Relaxed point defects in Hf11N15 (C2/m)

Each is one defect in a periodic cell, named by the atoms that it adds and removes. Nearby atoms may have rearranged, and its site needn't be the most stable one. Unless it was free, the lattice is the bulk crystal's, which may come from another functional.

One interstitial H atom (HHf33N45, net moment 1.1 μB), relaxed in r2SCAN with the lattice free:
79
Lattice="0 9.6456 0 8.6603 -4.8228 0.0142 12.4896 -14.4684 -12.5346" pbc="T T T"
N 13.966 -12.862 -12.105
N 13.966 -9.651 -12.105
N 13.967 -6.434 -12.106
Hf 15.608 -14.471 -11.93
Hf 15.609 -11.257 -11.921
Hf 15.608 -8.043 -11.93
N 16.872 -16.08 -11.392
N 16.877 -12.865 -11.385
N 16.877 -9.649 -11.385
N 12.195 -11.257 -10.383
N 12.198 -8.042 -10.39
N 12.198 -4.826 -10.39
Hf 13.475 -12.865 -9.848
Hf 13.475 -9.649 -9.848
Hf 13.482 -6.434 -9.843
N 15.115 -11.257 -9.68
N 15.115 -8.044 -9.684
N 15.115 -4.824 -9.684
Hf 16.585 -12.865 -9.195
Hf 16.585 -9.648 -9.195
Hf 16.598 -6.434 -9.203
N 9.469 -9.651 -8.815
N 9.479 -6.434 -8.822
N 9.469 -3.217 -8.815
Hf 11.04 -11.257 -8.595
Hf 11.039 -8.038 -8.616
Hf 11.039 -4.83 -8.616
N 12.345 -9.646 -8.084
N 12.343 -6.434 -8.094
N 12.345 -3.222 -8.084
N 7.721 -1.611 -7.162
N 7.725 -8.024 -7.148
N 7.725 -4.844 -7.148
Hf 8.878 -6.434 -6.564
Hf 8.823 -3.222 -6.556
Hf 8.823 -0.001 -6.556
N 10.587 -8.047 -6.273
N 10.587 -4.821 -6.273
N 10.587 -1.611 -6.251
Hf 12.263 -9.608 -5.996
Hf 12.31 -6.434 -5.988
Hf 12.263 -3.26 -5.996
H 14.44 -11.257 -5.823
N 13.411 -8.05 -5.39
N 13.411 -4.818 -5.39
N 13.501 -1.611 -5.419
N 8.805 -6.434 -4.45
N 8.797 -3.23 -4.452
N 8.797 0.007 -4.452
Hf 10.099 -1.611 -3.966
Hf 10.099 -4.83 -3.924
Hf 10.099 1.608 -3.924
N 11.678 -6.434 -3.718
N 11.682 -3.192 -3.736
N 11.682 -0.03 -3.736
Hf 4.562 -3.221 -3.342
Hf 4.562 -0.002 -3.342
Hf 4.519 3.212 -3.252
N 6.024 -4.835 -2.858
N 6.028 -1.611 -2.863
N 6.024 1.612 -2.858
Hf 7.673 -3.216 -2.692
Hf 7.673 -0.007 -2.692
Hf 7.663 3.212 -2.689
N 8.944 -1.611 -2.154
N 8.951 -4.827 -2.15
N 8.951 1.604 -2.15
N 4.272 0 -1.153
N 4.272 6.423 -1.153
N 4.273 3.212 -1.146
Hf 5.535 -1.611 -0.611
Hf 5.546 1.595 -0.594
Hf 5.546 4.828 -0.594
N 7.176 -3.221 -0.433
N 7.176 -0.002 -0.433
N 7.182 3.212 -0.434
Hf 8.663 -4.828 0.006
Hf 8.658 -1.611 0.004
Hf 8.663 1.605 0.006
